Relaxed structures: amorphous SiO2/HfO2 with an oxide layer of 75% Th and 25% Ta

Each slab has the added oxide between SiO2 below and HfO2 above. Learned potentials melted, quenched and relaxed it. DFT then relaxed only its middle, for up to 12 steps.

A slab (Hf24O113Si24Ta2Th6), relaxed in r2SCAN:
169
Lattice="10.5 0 0 0 10.5 0 0 0 30" pbc="T T F"
O 7.487 4.775 5.407
O 4.785 4.361 5.516
O 6.222 2.207 5.679
O 9.976 4.324 5.84
O 2.153 3.563 5.876
O 9.567 6.902 5.872
Si 6.265 3.812 5.965
O 1.538 8.068 6.092
O 0.274 1.742 6.166
Si 8.825 5.439 6.17
O 6.051 10.086 6.239
O 8.296 1.01 6.332
O 9.984 9.557 6.261
Si 0.625 3.317 6.41
Si 3.409 4.463 6.399
O 2.889 5.972 6.421
O 4.306 8.141 6.496
Si 10.488 8.053 6.61
Si 6.728 1.001 6.663
Si 9.77 0.587 6.753
Si 2.859 7.511 6.86
Si 5.507 8.925 7.242
O 6.395 3.799 7.585
O 8.242 5.737 7.656
O 6.797 7.999 7.68
O 3.838 4.085 7.933
O 0.604 3.731 7.964
O 6.477 1.127 8.291
O 0.049 7.833 8.262
O 9.853 0.628 8.36
O 2.609 7.785 8.444
Si 7.15 6.618 8.473
Si 5.287 4.387 8.595
O 4.895 9.647 8.56
O 5.663 5.964 8.661
Si 1.254 8.073 9.335
Si 5.826 0.137 9.458
Si 0.809 3.37 9.512
Si 0.194 0.546 9.726
O 1.301 1.792 9.718
O 7.78 7.14 9.878
O 1.048 9.647 9.875
O 5.314 3.726 10.029
O 9.823 3.458 10.175
O 1.801 4.474 10.159
O 6.908 9.664 10.258
O 4.893 0.961 10.453
O 1.286 7.036 10.585
O 9.567 0.97 10.845
Si 7.759 8.423 10.895
Si 9.048 2.477 11.216
O 7.479 2.875 11.219
Si 1.622 5.611 11.335
Si 6.099 3.707 11.418
O 9.125 8.878 11.587
O 6.226 5.267 11.916
Th 3.517 1.297 12.162
O 0.326 5.071 12.24
O 7.159 7.72 12.312
O 1.761 2.759 12.403
O 5.117 3.02 12.491
O 2.721 5.667 12.508
O 9.574 2.777 12.716
O 4.633 9.995 12.82
Si 0.472 3.555 12.903
Si 6.184 6.572 12.879
O 4.792 7.334 13.121
O 2.518 8.51 13.511
Si 4.11 8.722 13.645
Hf 8.889 8.806 13.658
O 0.271 7.88 13.91
O 7.398 10.059 14.084
O 2.048 0.577 14.157
O 6.53 5.891 14.338
O 4.166 1.738 14.412
O 0.656 3.917 14.472
Th 4.697 4.105 14.618
Th 1.604 6.255 14.567
O 10.016 10.094 14.723
Ta 1.243 9.412 14.884
O 8.501 7.353 14.973
O 4.32 9.142 15.219
Th 5.944 0.462 15.315
O 3.722 6.045 15.522
O 6.282 3.013 15.565
O 2.947 3.456 15.749
Si 7.243 6.68 15.682
Ta 2.602 1.58 15.779
O 9.082 3.276 15.88
Si 0.113 3.658 16.016
O 1.811 7.932 16.045
O 6.23 7.8 16.207
O 1.515 0 16.543
O 0.872 2.356 16.647
O 0.401 5.158 16.598
O 7.461 5.538 16.803
O 3.988 0.924 16.886
Hf 7.592 3.178 17.137
Th 4.167 7.634 17.085
O 6.931 1.157 17.187
Th 0.274 0.59 18.527
O 8.84 1.893 18.529
O 6.305 3.99 18.532
O 2.847 9.092 18.496
O 1.83 4.227 18.648
O 8.972 4.363 18.632
Hf 0.302 5.495 18.69
O 5.603 6.809 18.696
O 5.632 9.544 18.661
O 8.872 9.781 18.741
Hf 3.93 0.281 18.909
Hf 7.38 5.841 19
O 9.189 6.918 18.978
Hf 7.226 0.554 19.146
O 2.374 1.491 19.211
O 1.356 6.998 19.278
O 5.325 1.558 19.466
O 0.212 1.977 20.336
Hf 9.066 3.14 20.296
Hf 1.984 3.225 20.257
Hf 5.716 3.285 20.327
Hf 5.562 8.217 20.316
Hf 2.298 8.317 20.333
Hf 8.977 8.472 20.261
O 7.43 1.986 20.621
O 3.879 7.229 20.643
O 7.306 7.232 20.552
O 0.37 9.458 20.562
O 3.857 3.987 20.712
O 0.259 4.564 20.7
O 7.36 4.595 20.763
O 7.31 9.733 20.774
O 3.866 9.865 20.777
O 2.096 3.339 22.427
O 5.598 3.336 22.425
O 9.093 3.338 22.424
O 2.1 8.589 22.431
O 5.594 8.587 22.424
O 9.095 8.587 22.427
O 2.096 0.617 22.623
O 5.594 0.615 22.623
O 9.095 0.614 22.621
O 2.096 5.867 22.621
O 5.596 5.864 22.619
O 9.096 5.866 22.621
Hf 0.345 4.754 22.909
Hf 3.846 4.752 22.907
Hf 7.345 4.752 22.908
Hf 0.345 10.004 22.912
Hf 3.844 10.002 22.913
Hf 7.343 10.002 22.909
Hf 2.095 2.09 24.011
Hf 5.595 2.09 24.012
Hf 9.094 2.09 24.009
Hf 2.097 7.338 24.013
Hf 5.596 7.339 24.009
Hf 9.096 7.339 24.012
O 0.345 0.945 24.436
O 3.843 0.943 24.438
O 7.346 0.944 24.434
O 0.342 3.386 24.382
O 3.846 3.384 24.383
O 7.345 3.386 24.385
O 0.347 6.193 24.436
O 3.847 6.191 24.434
O 7.346 6.193 24.433
O 0.344 8.635 24.387
O 3.849 8.634 24.389
O 7.343 8.635 24.384

A slab (Hf24O113Si24Ta2Th6), relaxed in r2SCAN:
169
Lattice="10.5 0 0 0 10.5 0 0 0 30" pbc="T T F"
O 8.751 1.072 5.33
O 0.899 1.515 5.447
O 9.747 3.645 5.538
O 7.981 8.925 5.608
O 6.188 0.344 5.808
O 9.071 6.394 5.814
O 3.649 1.097 5.862
Si 9.928 2.061 5.918
Si 7.746 10.481 6.047
O 7.373 4.471 6.186
Si 8.949 4.845 6.319
Si 2.13 1.106 6.445
Si 8.864 7.868 6.489
O 10.311 8.581 6.568
Si 5.07 1.144 6.66
O 5.533 2.681 6.826
O 1.906 10.106 7.022
Si 6.373 3.944 7.337
O 9.815 1.931 7.547
O 2.064 2.247 7.579
O 8.029 0.079 7.653
O 5.334 5.141 7.678
Si 0.784 9.171 7.705
O 9.45 4.824 7.876
O 8.181 7.773 7.974
O 4.922 0.519 8.16
O 1.421 7.861 8.391
Si 9.256 0.728 8.486
O 7.304 3.575 8.631
O 10.433 10.126 8.717
O 3.167 4.187 8.827
Si 4.35 5.271 8.946
Si 2.384 2.801 9.042
O 3.718 6.763 9.026
Si 8.566 4.454 9.187
Si 7.837 7.38 9.494
Si 2.406 7.494 9.571
Si 4.747 0.922 9.742
O 7.898 5.804 9.721
O 3.426 1.835 9.825
O 8.763 1.287 9.884
O 1.127 3.124 9.956
O 6.347 7.726 10.029
O 6.176 1.558 10.141
O 2.764 8.988 10.052
O 5.136 5.346 10.402
O 9.303 3.91 10.504
O 8.911 8.028 10.507
O 1.781 6.621 10.75
Si 7.519 1.137 10.913
O 4.608 10.37 10.98
Si 5.586 6.774 11.138
Si 0.229 3.527 11.243
Si 3.621 9.186 11.385
O 7.693 10.129 11.518
O 4.438 7.814 11.721
Si 8.805 8.976 11.796
O 10.291 9.675 11.933
O 0.709 4.813 12.133
O 7.715 2.077 12.184
O 0.094 2.275 12.207
Si 1.556 6.198 12.318
O 6.362 6.328 12.463
O 2.537 9.277 12.6
O 4.918 3.018 12.947
O 0.664 7.443 12.958
Si 0.938 9.045 12.966
Th 6.833 4.096 13.067
O 2.874 6.139 13.211
O 8.44 8.345 13.233
Th 9.411 1.225 13.705
O 3.166 1.122 14.111
O 5.534 9.4 14.085
Si 4.272 2.294 14.231
O 8.667 3.277 14.302
O 0.605 9.931 14.257
Th 4.205 7.539 14.464
O 6.191 4.759 14.941
O 5.568 1.539 14.964
O 8.831 5.962 15.018
Ta 8.118 7.62 15.014
O 3.522 3.426 15.163
Si 6.004 10.472 15.217
O 0.244 1.835 15.315
O 7.675 10.482 15.355
O 2.643 8.569 15.671
Th 2.041 0.408 15.865
O 6.436 7.36 15.914
Th 9.731 3.949 16.137
O 1.279 5.334 16.102
O 4.104 6.02 16.152
O 9.138 8.454 16.247
Ta 2.886 4.504 16.619
O 5.235 9.93 16.564
Hf 6.083 5.194 16.841
O 8.763 1.949 17.059
Hf 8.96 10.406 17.142
O 1.853 2.899 17.237
O 0.538 9.848 17.18
O 7.821 4.318 17.398
O 4.728 3.815 17.529
Th 1.528 7.668 17.73
Hf 5.586 8.584 18.03
O 7.395 9.752 18.222
O 2.747 5.657 18.343
O 6.168 6.605 18.447
O 3.543 8.637 18.427
O 10.27 6.567 18.513
O 3.108 0.997 18.649
O 10.002 0.937 18.892
O 6.549 1.779 18.94
Hf 8.405 2.652 19.011
Hf 1.339 2.282 19.104
O 10.355 3.676 19.12
Hf 4.68 2.541 19.219
O 2.768 3.397 19.911
O 1.435 9.102 19.902
O 5.326 9.367 19.887
O 8.081 4.333 20.034
Hf 9.955 5.532 20.134
Hf 3.305 10.076 20.07
O 5.186 4.201 20.164
Hf 6.934 0.074 20.263
Hf 3.241 5.345 20.297
Hf 6.608 5.715 20.309
Hf 10.303 10.165 20.441
O 8.517 9.4 20.502
O 1.392 6.165 20.734
O 1.378 1.123 20.781
O 4.768 1.186 20.76
O 8.374 1.524 20.777
O 4.776 6.62 20.812
O 8.38 6.656 20.798
O 3.136 0.084 22.417
O 6.64 0.082 22.418
O 10.135 0.089 22.419
O 3.134 5.332 22.422
O 6.636 5.333 22.42
O 10.143 5.339 22.425
O 3.137 2.61 22.614
O 6.639 2.609 22.613
O 10.138 2.616 22.611
O 3.137 7.858 22.616
O 6.639 7.859 22.614
O 10.139 7.865 22.613
Hf 1.385 1.498 22.9
Hf 4.887 1.496 22.901
Hf 8.389 1.497 22.903
Hf 1.387 6.746 22.908
Hf 4.887 6.745 22.905
Hf 8.39 6.748 22.904
Hf 3.137 4.081 24.005
Hf 6.638 4.08 24.003
Hf 10.139 4.082 24.006
Hf 3.139 9.332 24.002
Hf 6.64 9.332 24.003
Hf 10.139 9.335 24.004
O 1.386 0.127 24.372
O 4.887 0.125 24.374
O 8.386 0.125 24.378
O 1.386 2.933 24.429
O 4.888 2.933 24.428
O 8.39 2.933 24.431
O 1.388 5.376 24.384
O 4.886 5.374 24.378
O 8.385 5.375 24.375
O 1.388 8.186 24.432
O 4.888 8.184 24.428
O 8.389 8.184 24.431

A slab (Hf24O113Si24Ta2Th6), relaxed in r2SCAN:
169
Lattice="10.5 0 0 0 10.5 0 0 0 30" pbc="T T F"
O 8.5 3.417 5.076
O 6.526 1.433 5.595
Si 7.221 2.867 5.996
O 3.839 0.305 6.164
O 5.876 3.805 6.209
Si 9.366 3.855 6.466
Si 5.399 0.698 6.561
O 9.153 5.465 6.618
O 0.466 3.497 6.686
O 6.089 9.77 6.829
O 1.533 9.385 7.015
Si 2.679 0.043 7.312
O 8.234 2.994 7.348
O 3.312 3.668 7.309
O 7.688 7.738 7.406
O 1.906 1.447 7.544
Si 4.943 3.433 7.519
Si 1.785 3.06 7.611
Si 8.811 6.591 7.739
O 5.182 1.82 7.751
O 10.291 7.312 7.931
Si 6.584 8.789 7.996
Si 1.046 8.331 8.194
O 2.461 7.602 8.637
O 5.242 8.067 8.618
O 5.672 4.279 8.699
O 3.459 9.999 8.658
O 8.081 5.749 8.936
O 7.314 9.8 9.045
O 1.367 3.552 9.107
Si 3.756 8.474 9.19
O 0.505 9.265 9.408
Si 6.997 4.723 9.613
O 7.726 3.391 10.152
Si 1.94 4.18 10.477
O 2.748 5.608 10.56
Si 7.613 9.952 10.607
O 3.726 8.144 10.756
O 7.895 0.976 10.945
O 2.926 2.98 10.917
Si 10.474 8.875 10.942
O 6.597 5.49 10.991
O 8.873 9.035 10.991
O 5.564 2.36 11.187
O 0.546 4.563 11.237
Si 7.187 2.38 11.3
O 0.183 7.278 11.358
Si 3.349 6.772 11.53
O 6.334 9.444 11.461
Si 4.091 2.403 11.884
O 0.609 9.905 12.029
Si 0.004 5.834 12.111
O 4.598 6.165 12.282
O 3.747 0.89 12.352
Si 6.159 5.928 12.468
O 9.059 5.427 12.669
O 7.689 2.749 12.79
O 2.435 7.26 12.769
O 6.792 7.345 13
Si 6.265 8.872 12.959
O 0.187 1.921 13.112
O 4.083 3.423 13.122
Si 0.595 0.383 13.345
O 0.873 5.493 13.528
O 4.745 8.993 13.523
O 6.344 5.088 13.838
Th 9.37 3.538 13.91
O 7.244 9.641 13.971
Ta 3.868 0.09 14.118
Si 2.085 6.418 14.114
O 1.96 0.191 14.195
O 9.95 10.305 14.39
O 5.05 1.372 14.635
O 3.375 5.828 14.905
Th 4.881 3.614 15.09
O 1.492 7.457 15.212
O 8.784 7.789 15.347
Ta 8.533 9.731 15.388
O 7.457 3.908 15.783
Th 7.043 6.385 15.83
O 3.954 9.884 16.035
O 9.704 2.321 16.069
O 2.998 2.809 16.114
O 10.447 4.815 16.149
O 7.373 0.579 16.194
Th 3.494 7.636 16.604
O 5.83 8.107 16.565
Si 10.374 3.471 17.008
O 5.231 5.33 17.018
Th 10.489 7.264 16.993
Hf 7.662 2.422 17.099
O 5.605 2.268 17.213
O 9.197 9.497 17.187
O 1.632 8.959 17.274
Si 2.73 2.525 17.62
O 8.411 6.186 17.631
O 2.062 6.249 17.73
Th 5.484 10.454 17.657
O 1.232 3.18 17.954
O 2.998 1.077 18.307
O 9.316 3.399 18.256
O 7.519 1.061 18.726
O 3.488 3.471 18.809
Hf 5.288 4.659 18.885
O 3.674 8.888 18.859
O 0.1 0.729 18.964
O 7.02 3.563 18.956
O 7.086 9.018 18.996
Hf 1.72 9.93 18.977
O 10.481 8.54 19.108
O 0.013 5.69 19.227
Hf 8.878 10.046 19.203
Hf 8.511 5.048 19.358
Hf 1.981 5.082 19.365
O 3.916 5.957 19.625
O 6.579 6.013 19.619
O 5.258 1.062 20.171
Hf 0.073 2.091 20.523
Hf 3.603 2.104 20.542
Hf 7.061 2.133 20.477
Hf 3.503 7.721 20.523
Hf 7.082 7.741 20.513
Hf 0.01 7.3 20.642
O 1.891 1.068 20.71
O 8.827 1.04 20.809
O 1.829 6.408 20.85
O 8.715 6.41 20.843
O 5.232 3.55 20.92
O 1.678 3.605 20.86
O 8.837 3.591 20.924
O 1.826 8.907 20.878
O 8.816 8.891 20.986
O 5.286 8.514 21.058
O 0.044 2.435 22.633
O 3.541 2.427 22.634
O 7.038 2.431 22.637
O 0.042 7.684 22.634
O 3.543 7.679 22.625
O 7.043 7.683 22.63
O 0.041 4.962 22.831
O 3.542 4.953 22.821
O 7.044 4.957 22.824
O 0.044 10.211 22.82
O 3.544 10.206 22.828
O 7.045 10.21 22.823
Hf 1.789 3.842 23.116
Hf 5.292 3.838 23.115
Hf 8.793 3.845 23.118
Hf 1.793 9.093 23.112
Hf 5.294 9.092 23.112
Hf 8.794 9.094 23.112
Hf 0.044 1.178 24.214
Hf 3.543 1.176 24.218
Hf 7.044 1.176 24.218
Hf 0.043 6.432 24.218
Hf 3.544 6.426 24.209
Hf 7.044 6.429 24.213
O 1.792 0.028 24.641
O 5.296 0.029 24.639
O 8.794 0.028 24.64
O 1.789 2.47 24.59
O 5.289 2.471 24.594
O 8.795 2.47 24.588
O 1.795 5.28 24.642
O 5.293 5.28 24.636
O 8.791 5.281 24.647
O 1.795 7.722 24.584
O 5.292 7.721 24.583
O 8.792 7.723 24.586

A slab (Hf24O113Si24Ta2Th6), relaxed in r2SCAN:
169
Lattice="10.5 0 0 0 10.5 0 0 0 30" pbc="T T F"
O 1.021 2.878 5.429
O 8.848 3.365 5.409
O 9.662 0.844 5.559
O 3.728 3.622 5.594
O 1.872 5.429 5.615
O 8.555 5.945 5.638
O 8.934 8.699 5.556
O 5.6 1.878 5.897
Si 10.038 2.383 5.948
O 6.349 4.383 5.89
Si 2.183 3.877 6.024
Si 7.954 4.515 6.155
O 3.03 7.819 6.243
Si 5.149 3.364 6.342
Si 8.817 10.15 6.291
Si 9.135 7.288 6.357
O 4.617 9.996 6.411
O 7.244 10.468 6.407
O 0.26 7.228 6.535
Si 1.817 6.752 6.571
Si 5.798 0.552 6.787
Si 4.233 8.568 7.077
O 5.679 7.827 7.273
O 10.024 2.492 7.576
O 2.139 3.711 7.645
O 8.223 7.359 7.716
O 8.171 4.303 7.77
O 9.385 9.998 7.792
O 4.959 3.397 7.97
O 2.187 6.271 8.082
O 5.723 0.973 8.369
Si 6.803 7.678 8.442
Si 9.48 3.697 8.518
O 0.044 4.913 8.621
O 3.749 8.803 8.592
O 1.15 9.013 8.589
Si 1.66 4.864 8.677
Si 10.202 9.527 9.073
Si 5.296 2.35 9.182
O 6.391 6.311 9.24
Si 2.493 9.257 9.415
O 6.931 8.88 9.519
O 2.698 0.308 9.639
O 9.321 3.167 10.007
O 9.405 8.43 10.012
O 10.422 0.252 10.163
O 4 2.332 10.168
O 6.503 2.783 10.218
O 2.215 4.658 10.174
Si 6.073 6.365 10.82
O 2.328 8.406 10.765
Si 7.96 8.568 10.776
Si 3.204 1.13 10.932
O 4.614 7.048 10.959
O 7.34 7.193 11.445
O 5.909 4.948 11.548
Si 9.603 3.406 11.563
Si 0.29 0.686 11.692
O 1.768 1.376 11.705
Si 6.594 3.496 11.687
Si 3.285 7.537 11.694
Si 1.909 4.767 11.753
O 4.19 0.372 11.922
O 0.297 4.452 11.931
O 7.974 9.633 11.96
O 9.818 1.933 12.208
O 8.175 3.863 12.188
O 2.351 6.281 12.271
O 2.811 3.776 12.625
O 10.475 10.035 12.79
O 6.125 2.674 12.972
O 3.71 8.369 12.99
Ta 8.735 9.91 13.769
Th 4.634 0.01 14.056
O 7.011 0.32 14.083
Si 2.899 3.396 14.232
O 3.582 1.959 14.411
Th 7.722 2.472 14.607
O 1.34 3.476 14.752
Th 3.254 7.221 14.884
O 8.583 8.478 14.882
O 9.352 0.788 14.966
O 3.621 4.711 14.953
O 5.413 8.187 15.133
O 3.044 9.466 15.365
O 1.201 6.52 15.638
O 8.923 4.248 15.669
Hf 0.357 4.778 15.79
O 6.03 4.282 15.89
Hf 6.902 8.186 16.394
O 5.13 0.4 16.765
O 7.428 2.348 16.801
Ta 4.447 4.559 16.914
O 3.839 6.396 16.9
O 3.449 3.01 16.978
O 7.682 6.418 16.983
O 7.71 9.931 16.955
Hf 7.546 4.366 17.278
Th 9.925 10.234 17.341
O 1.117 1.379 17.441
O 1.19 8.797 17.454
Th 3.044 10.351 17.479
O 0.877 4.582 17.639
Hf 6.642 0.848 18.085
O 6.166 8.068 18.282
O 5.813 4.898 18.415
Th 2.024 6.795 18.413
Hf 1.972 2.934 18.471
O 8.735 1.12 18.744
O 3.26 4.745 18.814
O 8.971 8.286 18.786
O 3.487 8.495 18.781
O 8.598 4.965 18.923
O 3.123 1.432 19.148
Hf 7.533 6.825 19.133
O 5.927 2.291 19.282
O 0.412 10.204 19.731
O 5.775 10.253 19.661
O 0.601 3.112 19.982
O 0.575 6.619 20.06
Hf 4.828 8.508 20.258
Hf 9.767 1.351 20.418
Hf 9.895 4.791 20.448
Hf 4.636 5.06 20.358
Hf 4.614 1.379 20.476
O 5.998 6.693 20.47
Hf 9.998 8.535 20.457
O 3.471 6.631 20.771
O 8.71 6.679 20.912
O 8.773 3.147 20.968
O 3.817 3.255 20.978
O 3.67 10.067 21.02
O 8.759 10.12 21.011
O 4.735 1.411 22.578
O 9.982 1.408 22.558
O 4.733 4.91 22.577
O 9.982 4.903 22.562
O 4.735 8.405 22.576
O 9.983 8.409 22.56
O 2.207 1.407 22.765
O 7.454 1.404 22.762
O 2.208 4.903 22.767
O 7.453 4.906 22.755
O 2.209 8.409 22.767
O 7.454 8.404 22.752
Hf 8.571 3.156 23.04
Hf 8.573 6.655 23.04
Hf 8.571 10.155 23.039
Hf 3.325 3.155 23.063
Hf 3.325 6.657 23.06
Hf 3.323 10.158 23.059
Hf 0.73 1.405 24.148
Hf 0.734 4.902 24.15
Hf 0.734 8.406 24.148
Hf 5.989 1.403 24.159
Hf 5.99 4.905 24.157
Hf 5.991 8.402 24.155
O 4.695 3.159 24.537
O 9.94 3.154 24.515
O 4.694 6.656 24.536
O 9.941 6.656 24.514
O 4.694 10.158 24.531
O 9.938 10.161 24.513
O 1.882 3.152 24.584
O 7.138 3.156 24.573
O 1.88 6.655 24.577
O 7.139 6.655 24.571
O 7.138 10.149 24.573
O 1.879 10.155 24.581

A slab (Hf24O113Si24Ta2Th6), relaxed in r2SCAN:
169
Lattice="10.5 0 0 0 10.5 0 0 0 30" pbc="T T F"
O 0.058 4.29 5.249
O 0.013 8.662 5.241
O 8.322 10.027 5.319
O 9.067 2.102 5.357
O 1.52 6.485 5.491
O 8.272 7.332 5.514
O 6.614 1.457 5.638
O 2.605 4.09 5.614
O 2.578 8.879 5.58
O 8.034 4.657 5.711
Si 9.26 3.594 5.918
Si 9.034 8.709 5.89
Si 8.101 0.973 5.993
Si 1.323 4.971 5.988
Si 1.286 8.006 5.969
O 4.821 10.1 6.004
O 4.25 2.17 6.098
O 4.728 7.453 6.135
O 4.949 4.838 6.436
Si 3.943 8.838 6.431
Si 5.319 1.043 6.494
Si 3.852 3.66 6.526
Si 8.076 6.075 6.518
Si 5.199 6.271 7.141
O 6.773 6.34 7.402
O 9.481 3.463 7.535
O 9.126 8.83 7.515
O 8.233 0.871 7.616
O 1.112 4.947 7.616
O 9.29 6.03 7.599
O 1.049 8.034 7.581
O 3.565 8.89 8.009
O 5.707 0.946 8.084
O 3.523 3.583 8.086
Si 10.117 4.784 8.239
Si 10.39 8.672 8.517
O 4.507 6.543 8.588
O 0.772 10.064 8.709
Si 7.152 0.854 8.835
O 1.491 1.993 8.863
Si 4.196 8.023 9.232
Si 2.763 2.939 9.341
O 7.747 9.932 9.505
Si 0.749 0.827 9.671
O 10.082 4.94 9.834
O 5.468 8.843 9.861
O 9.802 8.486 9.991
O 9.702 0.868 10.184
O 2.236 4.183 10.222
O 6.322 1.074 10.333
O 3.64 1.978 10.311
O 3.12 7.877 10.437
Si 9.01 9.865 10.496
Si 5.627 10.148 10.886
O 1.488 0.731 11.146
O 3.881 10.234 11.16
Si 9.904 5.204 11.434
Si 2.991 1.29 11.712
Si 2.225 4.211 11.842
O 8.391 4.767 11.757
Si 3.074 8.798 11.773
O 10.269 6.71 11.964
O 9.001 9.762 12.07
O 0.571 4.316 12.235
O 1.488 8.707 12.257
O 6.183 9.815 12.341
O 2.627 2.758 12.419
O 3.097 5.392 12.425
Si 0.593 7.546 13.096
O 3.86 8.291 13.052
O 2.955 0.483 13.187
Si 7.664 4.681 13.265
O 6.291 5.531 13.359
Th 0.373 0.299 13.465
O 7.444 3.121 13.649
O 10.223 8.552 14.048
Th 7.684 9.081 13.986
Th 4.299 6.264 14.136
O 8.864 5.316 14.169
O 1.366 6.625 14.18
O 8.895 0.65 14.366
O 0.881 2.163 14.659
O 5.722 8.126 14.803
Th 0.306 4.521 14.943
Th 4.233 9.926 14.983
O 3.1 4.392 15.154
O 6.458 0.215 15.252
Hf 7.551 2.033 15.305
O 1.68 10.242 15.48
O 9.105 3.143 15.924
O 3.264 7.93 15.939
O 5.892 3.12 15.978
O 3.528 1.818 16.085
O 8.407 8.851 16.107
Ta 1.637 1.528 16.341
Ta 4.248 3.745 16.498
O 10.129 6.078 16.453
O 4.82 5.619 16.613
Th 0.925 7.987 16.62
O 1.05 3.386 16.96
O 5.069 9.559 17.168
O 0.068 0.906 17.332
Hf 7.104 9.751 17.298
Hf 4.703 7.54 17.427
O 7.644 1.325 17.542
O 6.7 7.549 17.504
Hf 8.395 6.484 17.597
Hf 9.691 2.918 17.837
O 8.38 4.478 18.237
O 2.037 6.507 18.211
O 2.297 1.318 18.264
O 9.694 7.879 18.254
O 3.627 3.664 18.379
O 1.636 9.162 18.398
Hf 0.736 0.334 19.304
O 0.132 4.208 19.259
Hf 2.005 4.768 19.264
O 4.199 7.786 19.288
O 7.722 9.737 19.273
O 9.557 1.701 19.493
O 7.959 6.543 19.592
Hf 7.511 1.317 19.729
Hf 3.521 1.839 19.715
O 5.455 1.425 19.785
Hf 2.406 7.909 19.938
Hf 9.131 8.113 20.241
Hf 8.904 4.879 20.323
O 2.374 0.388 20.554
O 0.312 9.274 20.562
O 2.327 3.174 20.669
O 7.378 3.21 20.768
O 2.211 6.02 20.821
O 10.178 6.529 20.829
O 7.917 0.577 21.617
O 2.927 8.593 21.817
O 0.104 1.107 21.899
O 10.252 4.256 21.956
O 8.071 5.428 22.062
O 8.243 8.258 22.118
O 4.654 4.642 22.178
O 5.558 8.016 22.259
Hf 1.161 2.811 22.424
Hf 6.146 3.123 22.445
Hf 6.588 9.862 22.527
Hf 1.447 9.965 22.459
O 5.451 1.201 22.6
Hf 1.053 6.072 22.681
O 0.595 8.041 22.796
O 2.474 1.361 22.951
Hf 6.725 6.545 23.207
Hf 9.145 1.046 23.369
O 2.089 4.267 23.43
O 7.779 2.542 23.491
Hf 8.934 4.354 23.587
Hf 3.933 8.181 23.662
Hf 9.318 8.325 23.828
O 6.656 4.617 23.893
O 2.637 6.595 23.888
Hf 4.06 0.952 24.032
O 10.241 2.735 24.012
Hf 3.943 4.855 23.993
O 7.968 10.003 24.035
O 10.466 10.097 23.98
O 10.017 6.014 24.073
O 2.738 9.744 24.192
O 5.252 9.762 24.153
O 5.022 6.567 24.426
O 4.391 2.902 24.507
O 7.784 7.303 24.6
